Relaxed point defects in SrSiAs2 (I-42d)

Each is one defect in a periodic cell, named by the atoms that it adds and removes. Nearby atoms may have rearranged, and its site needn't be the most stable one. Unless it was free, the lattice is the bulk crystal's, which may come from another functional.

As in place of one Sr atom (As25Si12Sr11, charge -4, atomic moments summing to 0.4 μB), loosely relaxed in r2SCAN:
48
Lattice="-7.0972 0 8.0878 -7.0972 0 -8.0878 -3.5486 -10.6457 -4.0439" pbc="T T T"
Sr -10.772 -7.607 -9.627
As -9.033 -4.845 -9.297
As -12.87 -9.598 -8.338
Si -10.585 -10.635 -8.228
As -9.409 -8.967 -6.949
Sr -6.939 -3.037 -6.103
Si -10.582 -7.113 -6.029
Sr -14.374 -10.547 -5.755
As -5.488 -8.105 -5.37
As -8.716 -5.755 -5.402
As -12.226 -8.242 -4.782
As -4.887 -1.178 -4.569
Sr -10.617 -3.475 -4.279
Si -7.156 -6.955 -4.147
Si -14.124 -7.12 -3.963
Sr -3.518 -3.884 -3.955
As -4.643 -9.625 -3.686
As -8.204 -1.792 -3.158
As -8.235 -8.728 -3.07
As -15.366 -8.878 -2.985
As -13.001 -5.266 -2.998
As -5.892 -5.517 -2.821
Si -6.6 -10.268 -2.325
Si -7.084 -3.593 -2.135
Sr -10.716 -7.147 -2.007
Si -14.293 -3.567 -2.019
Sr -3.263 -0.215 -1.78
As -9.066 -4.651 -1.334
As -12.322 -9.566 -1.144
As -5.347 -2.518 -1
As -12.629 -2.329 -0.882
Sr -7.28 -6.977 -0.186
Sr -14.216 -7.123 -0.052
Si -10.748 -3.52 -0.124
Sr -6.952 -0.041 0.045
Si -3.611 -3.713 0.052
As -9.518 -8.87 0.824
As -9.48 -1.745 0.784
As -2.418 -1.877 0.899
As -4.817 -5.459 1.056
As -11.827 -5.255 1.071
Si -10.58 -7.098 1.905
Si -10.597 -0.063 2.033
Sr -7.102 -3.436 2.077
As -5.277 -1.042 2.726
As -8.671 -6.022 2.777
Si -7.057 -0.149 3.921
As -8.308 -1.961 4.798

As in place of one Si atom (As25Si11Sr12, charge +1), loosely relaxed in r2SCAN:
48
Lattice="-7.0972 0 8.0878 -7.0972 0 -8.0878 -3.5486 -10.6457 -4.0439" pbc="T T T"
As -8.87 -4.702 -9.138
As -9.468 -8.842 -6.947
Sr -7.033 -3.609 -6.182
Si -10.717 -7.075 -6.06
Sr -14.226 -10.631 -6.028
Sr -7.066 -10.606 -5.982
As -8.777 -5.993 -5.268
As -5.294 -1.196 -5.12
As -12.425 -8.256 -5.013
As -5.278 -8.265 -4.999
Si -14.23 -7.069 -4.071
Si -7.096 -7.113 -4.068
Sr -10.592 -3.605 -4.123
Sr -3.5 -3.543 -3.965
As -7.114 -0.002 -4.017
As -13.047 -5.298 -3.077
As -5.941 -5.301 -3.11
As -15.362 -8.84 -3.006
As -8.25 -8.83 -2.95
As -8.305 -1.793 -2.908
Sr -3.574 -7.046 -2.086
Si -14.193 -10.612 -2.028
Sr -10.691 -7.065 -1.965
Si -7.049 -3.554 -2.029
Si -14.189 -3.533 -2.034
As -12.373 -9.494 -1.081
As -5.331 -9.437 -1.126
As -8.887 -4.678 -1.105
As -12.395 -2.385 -1.059
As -5.278 -2.371 -1.072
Sr -14.225 -7.124 -0.096
Sr -7.151 -7.074 0.025
Si -10.664 -3.575 -0.022
Si -3.541 -3.55 -0.014
Sr -14.173 -0.017 0.011
Sr -7.118 -0.029 0.11
As -11.822 -5.408 0.88
As -9.491 -8.888 1.041
As -4.74 -5.306 0.989
As -9.542 -1.856 1.137
As -2.384 -1.804 1.06
Si -10.669 -7.108 1.996
Si -3.568 -0.027 2.029
Sr -7.082 -3.54 2.149
As -8.873 -5.924 2.929
As -5.301 -1.167 3.081
Si -7.095 -0.001 4.058
As -8.261 -1.736 5.106

Sr in place of one As atom (As23Si12Sr13, charge +5), relaxed in r2SCAN:
48
Lattice="-7.0972 0 8.0878 -7.0972 0 -8.0878 -3.5486 -10.6457 -4.0439" pbc="T T T"
As -12.391 -9.61 -9.234
As -8.988 -4.79 -9.061
Sr -6.961 -6.825 -7.622
As -9.383 -8.801 -7.477
Si -10.545 -7.244 -6.165
Sr -7.147 -10.485 -5.899
Sr -7.147 -3.464 -5.617
As -5.311 -0.905 -5.537
As -12.391 -8.336 -5.167
As -5.226 -8.151 -4.959
As -8.942 -5.967 -5.045
Si -13.518 -6.296 -4.895
Si -7.055 -0.062 -4.115
Si -7.132 -7.111 -4.025
Sr -10.791 -3.547 -3.982
Sr -3.614 -3.709 -3.729
Sr -14.524 -8.855 -3.069
As -8.259 -8.947 -3.085
As -8.208 -1.792 -2.99
As -6.052 -5.388 -2.882
As -13.093 -5.421 -2.788
Sr -10.615 -0.091 -2.548
Sr -10.629 -7.139 -2.311
Si -14.373 -3.539 -2.061
Sr -3.72 -7.104 -1.923
Si -7.189 -3.599 -1.932
As -12.483 -2.307 -1.241
As -5.316 -2.431 -1.102
As -9.011 -4.728 -0.959
As -12.485 -9.398 -0.838
Sr -7.225 -7.229 -0.265
Sr -0.216 -0.189 -0.092
Sr -7.051 -0.065 -0.093
Si -10.572 -10.51 0.024
Si -10.775 -3.466 -0.038
Si -3.682 -3.599 0.089
As -9.594 -1.513 0.68
As -4.887 -5.505 1.126
As -2.446 -1.937 1.111
As -9.46 -8.907 1.362
As -11.758 -5.014 1.391
Sr -7.404 -3.479 1.746
Si -3.593 -0.103 1.972
Si -10.599 -6.947 2.074
Si -10.063 -0.774 2.817
As -5.472 -1.175 2.896
As -8.774 -6.146 3.412
As -8.398 -1.656 4.895

Sr in place of one As atom (As23Si12Sr13, charge +4, atomic moments summing to 0.4 μB), relaxed in r2SCAN:
48
Lattice="-7.0972 0 8.0878 -7.0972 0 -8.0878 -3.5486 -10.6457 -4.0439" pbc="T T T"
As -8.943 -4.799 -8.997
Si -10.713 -10.629 -8.242
Sr -6.978 -6.874 -7.543
As -9.423 -8.834 -7.374
Si -10.522 -7.212 -6.082
Sr -7.064 -10.56 -5.926
As -5.625 -0.568 -5.887
Sr -7.146 -3.369 -5.764
As -12.431 -8.294 -5.2
As -8.873 -5.944 -5.012
As -5.203 -8.154 -4.937
Si -13.512 -6.263 -4.832
Si -7.108 -7.122 -3.981
Sr -10.794 -3.648 -3.906
Sr -3.547 -3.734 -3.693
As -8.316 -8.959 -3.178
As -8.202 -1.812 -3.072
Sr -14.468 -8.811 -3.047
As -5.994 -5.432 -2.822
As -13.061 -5.556 -2.683
Sr -10.651 -0.091 -2.57
Si -14.245 -3.589 -1.973
Si -7.14 -3.598 -1.973
Sr -10.603 -7.266 -1.911
Sr -3.652 -7.21 -1.923
As -12.36 -2.381 -1.236
As -5.459 -9.522 -1.054
As -5.281 -2.437 -1.126
As -8.933 -4.707 -0.935
As -12.681 -9.562 -0.719
Sr -7.067 -0.048 -0.332
Sr -7.124 -7.111 -0.129
Si -10.67 -10.632 -0.03
Si -10.675 -3.444 -0.005
Si -3.626 -3.548 0.102
As -9.603 -1.444 0.714
As -2.415 -1.808 1.015
As -9.519 -8.849 1.066
As -4.815 -5.406 1.24
As -11.734 -5.015 1.366
Sr -7.412 -3.387 1.802
Si -3.638 -0.053 1.936
Si -10.589 -6.962 2.059
Si -10.45 -0.838 2.782
As -5.431 -1.206 2.912
As -8.773 -6.163 3.419
As -8.286 -1.839 4.982
Sr -7.26 -0.212 7.679

Si in place of one As atom (As23Si13Sr12, charge -1), loosely relaxed in r2SCAN:
48
Lattice="-7.0972 0 8.0878 -7.0972 0 -8.0878 -3.5486 -10.6457 -4.0439" pbc="T T T"
As -12.401 -9.493 -9.168
As -8.838 -4.702 -9.172
Si -10.675 -10.621 -8.033
Sr -7.183 -0.061 -7.932
As -9.481 -8.836 -7.113
As -9.511 -1.948 -6.765
Sr -6.916 -3.698 -6.243
Si -10.667 -7.095 -6.13
Sr -7.168 -10.526 -6.046
Sr -14.262 -10.545 -5.715
As -8.919 -5.885 -5.132
As -12.376 -8.225 -5.001
As -5.322 -8.243 -5.01
As -5.372 -1.196 -4.984
Si -14.276 -7.123 -4.054
Si -7.149 -7.052 -4.106
Sr -10.484 -3.389 -3.858
As -13.063 -5.177 -3.316
As -5.966 -5.143 -3.324
Si -15.411 -8.862 -3.007
As -8.256 -8.855 -3.01
As -8.25 -1.545 -2.666
Sr -10.712 -7.013 -2.197
Sr -3.656 -7.036 -2.167
Si -14.151 -3.513 -2.056
Si -14.285 -10.621 -2.015
Si -7.044 -3.474 -2.045
As -12.356 -9.518 -1.127
As -8.782 -4.718 -1.054
As -12.358 -2.419 -0.987
As -5.233 -2.359 -1.016
Sr -14.277 -7.214 -0.299
Si -10.66 -10.64 0.047
Sr -7.192 -7.226 0.017
Si -10.589 -3.63 0.026
Si -3.508 -3.591 0.018
Sr -7.159 -0.079 0.187
As -11.79 -5.563 0.653
As -4.711 -5.494 0.688
As -9.478 -8.943 1.1
As -9.534 -1.942 1.318
Sr -6.951 -3.676 1.902
Si -10.669 -7.135 1.97
Si -3.586 -0.025 2.078
As -8.894 -5.916 2.911
As -5.376 -1.197 3.051
Sr -10.477 -3.43 4.182
As -8.242 -1.598 5.361
